Relaxed point defects in Sr3Zn4As2O4 (I4/mmm)

Each is one defect in a periodic cell, named by the atoms that it adds and removes. Nearby atoms may have rearranged, and its site needn't be the most stable one. Unless it was free, the lattice is the bulk crystal's, which may come from another functional.

As in place of one Zn atom (As19O36Sr27Zn35, charge +2, atomic moments summing to 0.7 μB), relaxed in r2SCAN:
117
Lattice="12.2221 0 0 0 12.2221 0 6.111 6.111 12.8164" pbc="T T T"
O 12.22 1.875 1.711
O 4.025 1.983 1.73
O 8.19 1.979 1.728
O 1.988 4.028 1.73
O 6.105 4.048 1.709
O 10.218 4.027 1.73
O 4.039 6.117 1.711
O 8.17 6.118 1.706
O 12.214 6.103 1.717
O 1.97 8.2 1.727
O 6.105 8.18 1.707
O 10.237 8.201 1.725
O 4.017 10.23 1.73
O 8.198 10.232 1.726
O 12.221 10.384 1.719
O 1.857 12.228 1.718
O 6.108 12.214 1.718
O 10.365 12.229 1.714
Zn 4.062 4.068 1.867
Zn 8.142 4.069 1.866
Zn 12.213 4.109 1.877
Zn 12.214 8.103 1.881
Zn 4.06 8.153 1.868
Zn 8.146 8.155 1.857
Zn 4.113 12.217 1.883
Zn 8.107 12.216 1.878
As 12.22 12.229 2.09
Sr 6.109 2.031 3.28
Sr 2.08 2.082 3.335
Sr 10.132 2.082 3.335
Sr 2.028 6.109 3.282
Sr 6.105 6.114 3.255
Sr 10.178 6.109 3.281
Sr 2.076 10.138 3.341
Sr 10.137 10.139 3.337
Sr 6.108 10.183 3.283
As 4.079 4.085 4.845
As 8.129 4.088 4.849
As 4.078 8.137 4.848
As 8.131 8.14 4.85
As 12.219 4.071 4.853
As 12.215 8.146 4.855
As 4.07 12.224 4.853
As 8.144 12.222 4.854
As 12.222 12.214 4.977
Zn 6.101 4.084 6.395
Zn 10.166 4.084 6.39
Zn 14.275 4.081 6.382
Zn 4.082 6.106 6.394
Zn 8.148 6.111 6.392
Zn 12.228 6.104 6.39
Zn 6.104 8.149 6.392
Zn 10.162 8.138 6.387
Zn 14.278 8.135 6.382
Zn 12.224 10.124 6.445
Zn 4.086 10.17 6.39
Zn 8.142 10.168 6.385
Zn 6.103 12.227 6.389
Zn 10.13 12.217 6.438
Zn 14.316 12.227 6.442
Zn 4.083 14.283 6.381
Zn 8.14 14.284 6.379
Zn 12.233 14.314 6.436
As 6.115 6.115 7.913
As 10.189 6.112 7.909
As 14.263 6.109 7.907
As 6.114 10.189 7.906
As 10.175 10.169 7.917
As 14.276 10.172 7.916
As 6.114 14.262 7.905
As 10.177 14.272 7.912
As 14.279 14.274 7.92
Sr 8.144 8.143 9.537
Sr 12.225 8.144 9.538
Sr 16.304 8.143 9.536
Sr 8.147 12.222 9.539
Sr 12.226 12.224 9.518
Sr 16.305 12.222 9.538
Sr 8.146 16.301 9.539
Sr 12.224 16.301 9.539
Sr 16.304 16.302 9.536
Zn 14.259 10.193 10.948
Zn 6.11 6.108 11.001
Zn 10.187 6.111 10.977
Zn 14.259 6.112 10.976
Zn 6.114 10.183 10.98
Zn 10.195 10.192 10.954
Zn 6.116 14.256 10.974
Zn 10.195 14.256 10.958
Zn 14.262 14.258 10.952
O 8.15 6.111 11.112
O 12.222 6.11 11.094
O 16.294 6.111 11.111
O 6.112 8.149 11.11
O 10.187 8.149 11.1
O 14.261 8.15 11.098
O 8.154 10.183 11.101
O 12.226 10.187 11.084
O 16.298 10.184 11.1
O 6.115 12.219 11.094
O 10.19 12.224 11.085
O 14.262 12.225 11.082
O 8.154 14.259 11.101
O 12.227 14.259 11.083
O 16.3 14.259 11.101
O 6.112 16.291 11.112
O 10.186 16.295 11.103
O 14.263 16.296 11.101
Sr 12.222 8.142 12.796
Sr 8.165 8.164 12.784
Sr 16.277 8.164 12.783
Sr 8.143 12.22 12.796
Sr 12.222 12.224 12.789
Sr 16.298 12.221 12.794
Sr 8.161 16.282 12.783
Sr 12.221 16.298 12.795
Sr 16.283 16.282 12.782

Sr in place of one O atom (As18O35Sr28Zn36, charge +4), loosely relaxed in r2SCAN:
117
Lattice="12.2221 0 0 0 12.2221 0 6.111 6.111 12.8164" pbc="T T T"
Sr 2.016 6.048 0.014
Sr 10.204 6.05 0.017
Sr 2.018 10.239 0.012
Sr 10.207 10.25 0.014
Sr 12.22 2.039 0.824
O 1.646 3.694 1.643
O 10.536 3.69 1.646
O 1.681 12.607 1.641
O 10.574 12.604 1.641
O 6.126 4.034 1.695
O 4 5.967 1.739
O 8.226 5.978 1.744
O 2.163 8.137 1.75
O 6.109 8.149 1.704
O 3.989 10.318 1.743
O 8.218 10.332 1.737
O 6.087 12.263 1.697
O 4.084 2.049 1.774
O 8.129 2.022 1.775
O 12.211 6.247 1.83
Zn 4.106 8.147 1.789
Zn 8.113 8.149 1.79
O 10.054 8.158 1.753
O 12.229 10.043 1.826
Zn 12.222 8.145 1.936
Zn 4.161 4.045 1.957
Zn 8.091 4.043 1.968
Zn 8.052 12.249 1.959
Zn 4.119 12.25 1.965
Zn 12.203 4.408 2.365
Zn 12.236 11.882 2.356
Sr 6.107 2.035 3.328
Sr 6.115 6.104 3.282
Sr 6.101 10.19 3.283
Sr 2.131 6.219 3.378
Sr 10.084 6.239 3.389
Sr 2.133 10.054 3.386
Sr 10.083 10.071 3.38
Sr 2.186 2.047 3.456
Sr 10.028 2.025 3.457
As 4.097 4.095 4.859
As 8.122 4.095 4.86
As 12.219 4.088 4.865
As 4.109 8.143 4.919
As 12.223 8.146 4.918
As 8.104 8.152 4.92
As 4.093 12.199 4.858
As 8.115 12.2 4.861
As 12.222 12.198 4.861
Zn 6.105 4.08 6.42
Zn 10.152 4.079 6.384
Zn 14.292 4.078 6.382
Zn 4.099 6.108 6.435
Zn 8.124 6.111 6.438
Zn 12.228 6.112 6.424
Zn 14.273 8.139 6.448
Zn 10.171 8.151 6.441
Zn 4.1 10.181 6.434
Zn 8.123 10.188 6.438
Zn 12.232 10.175 6.423
Zn 6.102 12.228 6.423
Zn 10.152 12.221 6.38
Zn 14.292 12.217 6.379
Zn 4.094 14.256 6.388
Zn 8.116 14.26 6.392
Zn 12.225 14.251 6.379
Zn 6.109 8.142 6.467
As 10.185 6.077 7.914
As 14.264 6.07 7.919
As 10.188 10.227 7.912
As 14.267 10.223 7.916
As 6.105 14.264 7.912
As 10.177 14.26 7.861
As 14.266 14.259 7.86
As 6.113 6.099 7.965
As 6.111 10.198 7.961
Sr 12.224 8.151 9.395
Sr 16.274 8.149 9.473
Sr 8.177 8.151 9.466
Sr 12.226 12.324 9.509
Sr 12.223 16.198 9.509
Sr 8.118 12.246 9.568
Sr 16.326 12.245 9.571
Sr 8.123 16.276 9.566
Sr 16.323 16.278 9.57
Zn 10.238 6.045 10.778
Zn 14.207 6.044 10.784
Zn 10.239 10.259 10.772
Zn 14.21 10.256 10.784
Zn 6.118 6.147 10.937
O 14.089 8.146 10.943
O 10.356 8.153 10.936
Zn 6.115 10.151 10.938
O 12.219 6.015 11.025
O 8.241 10.123 11.049
O 12.225 10.284 11.024
Zn 10.17 14.259 11.046
O 8.246 6.177 11.05
O 16.206 6.174 11.053
O 16.206 10.12 11.06
O 10.146 12.29 11.098
O 14.301 12.291 11.101
Zn 6.11 14.264 11.094
O 12.223 14.26 11.129
Zn 14.276 14.262 11.058
O 10.146 16.228 11.097
O 14.298 16.232 11.101
O 6.116 8.147 11.246
O 6.111 12.097 11.165
O 8.038 14.259 11.169
O 16.404 14.261 11.171
O 6.114 16.425 11.162
Sr 15.698 8.142 12.611
Sr 8.745 8.155 12.603
Sr 12.219 8.149 12.728
Sr 12.226 12.17 12.768
Sr 12.216 16.348 12.769

Sr in place of one As atom (As17O36Sr28Zn36, charge +1), loosely relaxed in r2SCAN:
117
Lattice="12.2221 0 0 0 12.2221 0 6.111 6.111 12.8164" pbc="T T T"
Zn 12.235 12.219 0.957
O 4.084 2.055 1.657
O 8.134 2.053 1.659
O 2.049 4.089 1.657
Zn 4.106 4.108 1.716
O 6.111 4.081 1.684
Zn 8.118 4.107 1.719
O 10.173 4.088 1.66
O 4.08 6.112 1.684
O 8.14 6.111 1.684
O 2.052 8.134 1.656
Zn 4.106 8.118 1.717
O 6.111 8.142 1.685
Zn 8.116 8.117 1.718
O 10.168 8.135 1.659
O 4.087 10.174 1.657
O 8.131 10.174 1.658
O 12.22 6.113 1.815
O 6.109 12.226 1.815
Zn 12.224 4.056 1.936
Zn 12.221 8.166 1.947
Zn 4.053 12.227 1.944
Zn 8.163 12.225 1.937
O 12.22 2.026 2.12
O 12.218 10.196 2.12
O 2.021 12.224 2.12
O 10.192 12.222 2.122
Sr 6.11 2.068 3.262
Sr 2.227 2.235 3.274
Sr 9.988 2.231 3.276
Sr 2.065 6.11 3.26
Sr 6.11 6.109 3.256
Sr 10.153 6.109 3.262
Sr 2.23 9.989 3.271
Sr 9.984 9.992 3.274
Sr 6.108 10.156 3.26
Sr 12.216 12.221 3.586
As 12.219 4.008 4.908
As 4.09 4.096 4.903
As 8.12 4.097 4.905
As 4.093 8.123 4.907
As 8.117 8.126 4.906
As 12.224 8.221 4.899
As 4.005 12.214 4.9
As 8.215 12.219 4.91
Zn 6.105 4.095 6.434
Zn 10.172 4.092 6.422
Zn 14.256 4.091 6.425
Zn 4.098 6.109 6.436
Zn 8.125 6.111 6.44
Zn 12.226 6.112 6.45
Zn 6.108 8.122 6.443
Zn 10.177 8.142 6.411
Zn 14.261 8.125 6.425
Zn 4.093 10.173 6.423
Zn 8.129 10.18 6.429
Zn 12.238 10.299 6.431
Zn 10.293 12.237 6.435
Zn 14.15 12.21 6.435
Zn 12.213 14.158 6.441
Zn 4.087 14.255 6.412
Zn 8.124 14.263 6.425
Zn 6.107 12.214 6.455
As 10.19 6.12 7.936
As 14.26 6.11 7.946
As 10.2 10.198 7.915
As 14.261 10.184 7.929
As 14.254 14.248 7.921
As 6.103 14.255 7.939
As 10.184 14.26 7.93
As 6.112 6.107 7.957
As 6.109 10.181 7.951
Sr 12.222 8.164 9.543
Sr 8.165 12.222 9.542
Sr 12.225 12.224 9.547
Sr 16.284 12.223 9.545
Sr 12.224 16.283 9.543
Sr 8.118 8.111 9.563
Sr 16.336 8.11 9.567
Sr 8.115 16.332 9.561
Sr 16.334 16.327 9.564
Zn 10.203 6.113 10.947
Zn 14.245 6.114 10.94
Zn 6.116 10.199 10.942
Zn 6.117 14.239 10.946
Zn 10.193 10.19 10.968
Zn 14.26 10.19 10.968
Zn 10.193 14.257 10.963
Zn 14.26 14.257 10.971
O 8.22 6.111 11.065
O 12.223 6.11 11.098
O 16.225 6.109 11.067
O 6.114 8.217 11.068
O 10.194 8.164 11.092
O 14.254 8.166 11.096
O 8.171 10.19 11.092
O 12.224 10.192 11.088
O 16.283 10.192 11.099
O 6.116 12.22 11.099
O 10.195 12.223 11.088
O 14.255 12.223 11.088
O 8.168 14.252 11.091
O 12.225 14.253 11.088
O 16.286 14.25 11.094
O 6.112 16.221 11.064
O 10.194 16.282 11.092
O 14.255 16.278 11.093
Zn 6.109 6.106 11.399
Sr 12.223 8.123 12.794
Sr 8.182 8.181 12.773
Sr 16.264 8.181 12.777
Sr 8.125 12.223 12.792
Sr 12.223 12.222 12.767
Sr 16.323 12.221 12.795
Sr 8.184 16.26 12.771
Sr 12.222 16.321 12.793
Sr 16.265 16.263 12.777

Sr in place of one As atom (As17O36Sr28Zn36, charge +3), relaxed in r2SCAN:
117
Lattice="12.2221 0 0 0 12.2221 0 6.111 6.111 12.8164" pbc="T T T"
Zn 12.223 12.222 1.156
O 4.079 2.04 1.664
O 8.142 2.038 1.668
O 2.038 4.082 1.665
O 6.113 4.075 1.694
O 10.186 4.081 1.667
O 4.074 6.114 1.692
O 8.15 6.114 1.694
O 2.039 8.141 1.665
O 10.185 8.143 1.664
O 6.114 8.151 1.693
O 4.082 10.186 1.665
O 8.14 10.187 1.666
Zn 4.115 4.116 1.754
Zn 8.111 4.115 1.759
O 12.22 6.111 1.802
Zn 4.118 8.11 1.751
Zn 8.111 8.112 1.755
O 6.109 12.224 1.803
Zn 12.223 4.063 1.894
Zn 12.222 8.157 1.898
Zn 4.063 12.225 1.897
Zn 8.156 12.222 1.897
O 12.221 1.942 1.961
O 12.221 10.277 1.97
O 1.944 12.222 1.969
O 10.278 12.22 1.963
Sr 2.225 2.227 3.248
Sr 2.231 9.992 3.247
Sr 9.993 9.995 3.249
Sr 6.11 2.053 3.269
Sr 9.997 2.224 3.251
Sr 2.052 6.111 3.266
Sr 6.111 6.112 3.268
Sr 10.169 6.11 3.269
Sr 6.109 10.171 3.268
Sr 12.225 12.21 3.731
As 12.217 3.964 4.891
As 4.09 4.1 4.895
As 8.122 4.097 4.897
As 4.092 8.125 4.902
As 8.118 8.123 4.897
As 12.219 8.264 4.892
As 3.961 12.225 4.895
As 8.26 12.225 4.892
Zn 6.106 4.093 6.43
Zn 10.169 4.083 6.406
Zn 14.26 4.078 6.405
Zn 4.095 6.109 6.432
Zn 8.13 6.111 6.438
Zn 12.229 6.109 6.446
Zn 6.109 8.124 6.438
Zn 14.267 8.138 6.414
Zn 10.169 8.151 6.403
Zn 4.087 10.172 6.411
Zn 8.152 10.172 6.403
Zn 4.074 14.274 6.406
Zn 8.142 14.272 6.41
Zn 12.224 10.28 6.497
Zn 6.109 12.218 6.453
Zn 10.279 12.226 6.495
Zn 14.156 12.215 6.494
Zn 12.213 14.149 6.486
As 10.189 6.115 7.926
As 14.264 6.107 7.93
As 6.118 10.18 7.93
As 10.183 10.183 7.947
As 6.109 14.26 7.928
As 14.26 14.262 7.942
As 6.113 6.107 7.975
As 14.267 10.177 7.951
As 10.177 14.269 7.95
Sr 12.223 8.139 9.544
Sr 8.138 12.223 9.543
Sr 12.224 12.223 9.544
Sr 16.307 12.223 9.542
Sr 12.222 16.307 9.541
Sr 8.129 8.131 9.557
Sr 16.319 8.126 9.559
Sr 8.13 16.315 9.557
Sr 16.316 16.318 9.556
Zn 10.193 10.194 10.929
Zn 14.254 10.193 10.922
Zn 10.195 14.252 10.923
Zn 14.255 14.255 10.918
Zn 10.192 6.11 10.994
Zn 14.25 6.11 11.001
Zn 6.11 10.191 10.999
Zn 6.111 14.249 10.996
Zn 6.109 6.108 11.133
O 12.219 6.111 11.132
O 10.174 8.146 11.073
O 14.271 8.142 11.077
O 8.142 10.175 11.074
O 12.224 10.178 11.086
O 16.302 10.173 11.078
O 6.11 12.222 11.132
O 10.181 12.221 11.085
O 14.268 12.223 11.083
O 8.146 14.269 11.075
O 12.226 14.265 11.082
O 16.299 14.271 11.072
O 10.176 16.299 11.076
O 14.271 16.303 11.073
O 8.145 6.109 11.209
O 16.3 6.109 11.206
O 6.112 8.141 11.204
O 6.113 16.297 11.211
Sr 12.222 8.137 12.797
Sr 8.225 8.224 12.773
Sr 16.22 8.225 12.777
Sr 8.136 12.223 12.795
Sr 12.226 12.223 12.767
Sr 16.308 12.223 12.796
Sr 8.226 16.218 12.773
Sr 16.221 16.22 12.774
Sr 12.222 16.308 12.795

Sr in place of one As atom (As17O36Sr28Zn36, charge -1), loosely relaxed in r2SCAN:
117
Lattice="12.2221 0 0 0 12.2221 0 6.111 6.111 12.8164" pbc="T T T"
Sr 10.172 10.171 0.016
Zn 12.235 12.337 0.988
O 8.144 2.046 1.68
O 4.08 2.065 1.689
O 2.035 4.089 1.691
O 6.114 4.073 1.694
O 10.186 4.078 1.687
O 4.086 6.098 1.69
O 8.138 6.098 1.687
O 2.071 8.128 1.675
Zn 4.11 8.114 1.735
O 6.115 8.132 1.685
Zn 8.118 8.118 1.739
O 10.142 8.13 1.691
O 4.093 10.168 1.68
O 8.124 10.175 1.693
Zn 4.097 4.096 1.771
Zn 8.123 4.094 1.769
O 12.216 6.129 1.78
O 6.103 12.23 1.781
Zn 12.228 4.055 1.971
Zn 12.211 8.158 1.976
Zn 4.055 12.229 1.972
Zn 8.166 12.214 1.971
O 12.22 2.007 2.106
O 12.223 10.155 2.114
O 2.03 12.209 2.1
O 10.194 12.212 2.114
Sr 6.108 2.054 3.282
Sr 2.203 2.206 3.335
Sr 10.011 2.203 3.304
Sr 2.057 6.112 3.279
Sr 6.113 6.106 3.262
Sr 10.159 6.109 3.281
Sr 2.232 9.981 3.297
Sr 9.992 9.996 3.339
Sr 6.107 10.161 3.279
Sr 12.219 12.163 3.633
As 4.087 4.089 4.927
As 8.127 4.093 4.899
As 12.246 4.073 4.882
As 4.096 8.125 4.912
As 8.124 8.128 4.945
As 12.206 8.137 4.895
As 4.069 12.236 4.881
As 8.137 12.199 4.891
Zn 12.032 10.315 6.278
Zn 10.319 12.034 6.271
Zn 14.119 12.397 6.276
Zn 12.392 14.111 6.264
Zn 10.225 4.027 6.407
Zn 6.111 4.077 6.44
Zn 4.077 6.112 6.445
Zn 8.148 6.1 6.447
Zn 12.232 6.099 6.399
Zn 14.227 8.183 6.42
Zn 4.031 10.225 6.418
Zn 6.097 12.228 6.397
Zn 8.184 14.225 6.411
Zn 14.253 4.081 6.485
Zn 6.102 8.142 6.455
Zn 10.197 8.127 6.489
Zn 8.129 10.198 6.487
Zn 4.079 14.251 6.479
As 14.155 10.288 7.807
As 10.285 14.157 7.801
As 10.199 6.052 7.941
As 14.254 6.161 7.95
As 6.053 10.199 7.949
As 6.158 14.254 7.938
As 6.112 6.105 7.95
As 10.096 10.097 8.059
As 14.345 14.346 8.054
Sr 12.218 8.17 9.526
Sr 8.172 12.226 9.527
Sr 12.223 12.235 9.493
Sr 16.277 12.235 9.531
Sr 12.228 16.274 9.532
Sr 8.099 8.093 9.571
Sr 16.316 8.132 9.554
Sr 8.132 16.313 9.566
Sr 16.351 16.345 9.59
Zn 14.243 6.117 10.941
Zn 6.112 10.206 10.936
Zn 10.177 10.178 10.898
Zn 14.277 14.278 10.934
Zn 10.205 6.107 10.95
Zn 14.244 10.205 10.952
Zn 6.12 14.242 10.96
Zn 10.199 14.25 10.98
O 8.221 6.103 11.075
O 12.224 6.11 11.087
O 16.225 6.133 11.078
O 10.197 8.145 11.139
O 6.097 8.227 11.065
O 14.245 8.179 11.096
O 8.156 10.192 11.142
O 12.22 10.196 11.074
O 16.266 10.2 11.1
O 6.115 12.22 11.087
O 10.194 12.227 11.077
O 14.254 12.233 11.079
O 8.172 14.25 11.103
O 12.226 14.257 11.085
O 6.127 16.23 11.088
O 10.194 16.273 11.104
O 16.308 14.256 11.155
O 14.262 16.298 11.155
Zn 6.11 6.118 11.425
Sr 12.214 8.129 12.801
Sr 8.206 8.205 12.792
Sr 16.246 8.199 12.775
Sr 8.128 12.216 12.799
Sr 12.224 12.212 12.751
Sr 16.318 12.231 12.803
Sr 8.163 16.281 12.807
Sr 12.231 16.323 12.802

Sr in place of one As atom (As17O36Sr28Zn36, charge -3), loosely relaxed in r2SCAN:
117
Lattice="12.2221 0 0 0 12.2221 0 6.111 6.111 12.8164" pbc="T T T"
Sr 2.053 10.161 0.02
Sr 10.199 10.195 0.046
Zn 12.328 12.425 0.917
O 4.085 2.056 1.704
O 8.128 2.083 1.705
O 2.036 4.088 1.707
O 6.099 4.079 1.712
O 10.186 4.096 1.714
O 4.081 6.094 1.711
O 8.124 6.092 1.705
O 2.086 8.123 1.709
O 6.098 8.124 1.704
O 10.126 8.108 1.714
O 4.1 10.179 1.716
O 8.106 10.15 1.716
Zn 4.094 4.094 1.811
Zn 8.117 4.098 1.799
O 12.225 6.13 1.764
Zn 4.098 8.12 1.785
Zn 8.107 8.112 1.766
O 6.119 12.235 1.762
O 12.212 2.021 2.017
Zn 12.223 4.064 1.969
Zn 12.213 8.135 1.987
O 12.206 10.106 2.036
O 2.028 12.211 2.015
Zn 4.058 12.223 1.984
Zn 8.145 12.221 1.955
O 10.133 12.211 2.012
Sr 6.114 2.048 3.307
Sr 2.172 2.17 3.328
Sr 10.028 2.185 3.327
Sr 2.051 6.111 3.308
Sr 6.106 6.104 3.282
Sr 10.167 6.104 3.308
Sr 2.196 10.016 3.334
Sr 9.993 9.994 3.331
Sr 6.109 10.173 3.308
Sr 12.167 12.145 3.489
As 4.08 4.082 4.932
As 8.143 4.079 4.94
As 12.235 4.088 4.888
As 4.083 8.143 4.948
As 12.222 8.104 4.899
As 4.114 12.229 4.889
As 8.138 12.216 4.903
As 8.13 8.131 4.956
Zn 14 12.207 6.05
Zn 12.232 10.421 6.102
Zn 10.439 12.218 6.121
Zn 12.224 13.993 6.057
Zn 6.108 4.046 6.443
Zn 4.053 6.107 6.446
Zn 8.171 6.102 6.448
Zn 12.231 6.094 6.384
Zn 6.124 12.227 6.377
Zn 10.258 3.998 6.493
Zn 14.208 4.005 6.497
Zn 6.104 8.162 6.455
Zn 10.257 8.198 6.493
Zn 14.205 8.198 6.497
Zn 8.203 10.239 6.498
Zn 4.007 10.26 6.496
Zn 4.005 14.202 6.495
Zn 8.204 14.206 6.497
As 6.109 6.1 7.941
As 10.205 6.104 7.942
As 6.102 10.206 7.947
As 6.099 14.246 7.945
As 14.25 6.102 7.952
As 10.187 10.186 8.004
As 14.25 10.188 7.998
As 14.246 14.248 7.985
As 10.183 14.256 8.008
Sr 8.123 8.118 9.537
Sr 12.228 8.167 9.519
Sr 8.169 12.23 9.521
Sr 12.228 12.235 9.454
Sr 16.269 12.23 9.526
Sr 12.227 16.268 9.528
Sr 16.325 8.12 9.56
Sr 8.12 16.325 9.574
Sr 16.325 16.319 9.587
Zn 10.207 6.11 10.943
Zn 6.114 10.208 10.937
Zn 10.192 10.191 10.861
Zn 14.258 10.186 10.889
Zn 10.179 14.267 10.902
Zn 14.267 14.268 10.925
Zn 14.247 6.108 10.962
O 6.119 8.232 11.045
Zn 6.112 14.246 10.975
O 8.226 6.127 11.055
O 12.224 6.106 11.083
O 16.236 6.122 11.076
O 10.208 8.156 11.135
O 14.247 8.15 11.149
O 8.168 10.2 11.139
O 12.226 10.194 11.087
O 6.112 12.217 11.086
O 10.191 12.233 11.087
O 14.257 12.232 11.097
O 12.224 14.261 11.097
O 6.115 16.241 11.089
O 16.283 10.193 11.151
O 8.143 14.253 11.159
O 16.304 14.256 11.162
O 10.186 16.291 11.16
O 14.263 16.293 11.166
Zn 6.122 6.126 11.388
Sr 12.213 12.213 12.74
Sr 12.223 8.14 12.802
Sr 8.25 8.242 12.772
Sr 16.237 8.198 12.804
Sr 8.141 12.227 12.804
Sr 16.308 12.224 12.807
Sr 12.22 16.311 12.806

Sr in place of one As atom (As17O36Sr28Zn36, charge +2, atomic moments summing to 0.7 μB), loosely relaxed in r2SCAN:
117
Lattice="12.2221 0 0 0 12.2221 0 6.111 6.111 12.8164" pbc="T T T"
Zn 12.236 12.219 1.034
O 4.08 2.046 1.661
O 8.138 2.047 1.665
O 2.042 4.083 1.661
Zn 4.109 4.111 1.738
O 6.111 4.077 1.69
Zn 8.114 4.111 1.74
O 10.179 4.083 1.665
O 4.075 6.112 1.689
O 8.144 6.113 1.689
O 2.046 8.138 1.662
Zn 4.11 8.115 1.733
O 6.11 8.147 1.688
Zn 8.113 8.115 1.734
O 10.176 8.139 1.662
O 4.083 10.181 1.662
O 8.136 10.18 1.663
O 12.22 6.113 1.808
O 6.109 12.225 1.809
Zn 12.223 4.055 1.916
Zn 12.221 8.165 1.924
Zn 4.053 12.226 1.921
Zn 8.163 12.224 1.922
O 12.22 1.978 2.046
O 12.217 10.24 2.047
O 1.976 12.224 2.046
O 10.238 12.221 2.049
Sr 6.109 2.059 3.267
Sr 2.225 2.229 3.266
Sr 9.992 2.228 3.268
Sr 2.056 6.109 3.264
Sr 6.109 6.111 3.262
Sr 10.161 6.11 3.266
Sr 2.226 9.994 3.261
Sr 9.987 9.991 3.266
Sr 6.109 10.165 3.264
Sr 12.213 12.217 3.639
As 12.216 3.988 4.902
As 4.089 4.096 4.899
As 8.12 4.097 4.901
As 4.092 8.122 4.904
As 8.116 8.125 4.902
As 12.22 8.239 4.898
As 3.986 12.218 4.9
As 8.235 12.223 4.902
Zn 6.104 4.093 6.431
Zn 10.169 4.087 6.416
Zn 14.257 4.083 6.418
Zn 4.096 6.106 6.434
Zn 8.127 6.11 6.437
Zn 12.225 6.109 6.448
Zn 6.107 8.123 6.439
Zn 10.171 8.147 6.408
Zn 14.263 8.132 6.42
Zn 4.089 10.171 6.418
Zn 8.144 10.177 6.418
Zn 4.08 14.264 6.411
Zn 8.133 14.268 6.418
Zn 12.229 10.29 6.46
Zn 6.108 12.215 6.452
Zn 10.289 12.23 6.461
Zn 14.152 12.215 6.462
Zn 12.214 14.151 6.462
As 10.186 6.117 7.933
As 14.262 6.108 7.939
As 6.114 10.179 7.941
As 10.194 10.191 7.93
As 14.263 10.181 7.939
As 6.106 14.257 7.935
As 10.18 14.263 7.939
As 14.257 14.255 7.932
As 6.112 6.107 7.962
Sr 12.225 8.151 9.542
Sr 8.152 12.224 9.54
Sr 12.225 12.224 9.543
Sr 16.296 12.222 9.542
Sr 12.223 16.295 9.54
Sr 8.122 8.118 9.56
Sr 16.331 8.115 9.564
Sr 8.119 16.327 9.558
Sr 16.329 16.326 9.562
Zn 10.195 10.193 10.942
Zn 14.259 10.192 10.941
Zn 10.195 14.255 10.939
Zn 14.259 14.256 10.942
Zn 10.2 6.112 10.967
Zn 14.25 6.112 10.97
Zn 6.115 10.196 10.966
Zn 6.115 14.246 10.969
O 8.185 6.11 11.135
O 12.223 6.11 11.114
O 16.265 6.111 11.136
O 6.114 8.181 11.134
O 10.185 8.155 11.081
O 14.265 8.155 11.087
O 8.159 10.182 11.081
O 12.226 10.185 11.084
O 16.293 10.181 11.089
O 6.114 12.221 11.114
O 10.188 12.223 11.084
O 14.262 12.224 11.084
O 8.158 14.262 11.083
O 12.225 14.26 11.084
O 16.294 14.262 11.084
O 6.115 16.261 11.137
O 10.184 16.291 11.084
O 14.265 16.29 11.083
Zn 6.113 6.111 11.294
Sr 12.223 8.129 12.796
Sr 8.209 8.207 12.773
Sr 16.241 8.204 12.781
Sr 8.13 12.222 12.794
Sr 12.224 12.222 12.766
Sr 16.317 12.222 12.796
Sr 8.208 16.236 12.774
Sr 16.243 16.24 12.779
Sr 12.222 16.316 12.794
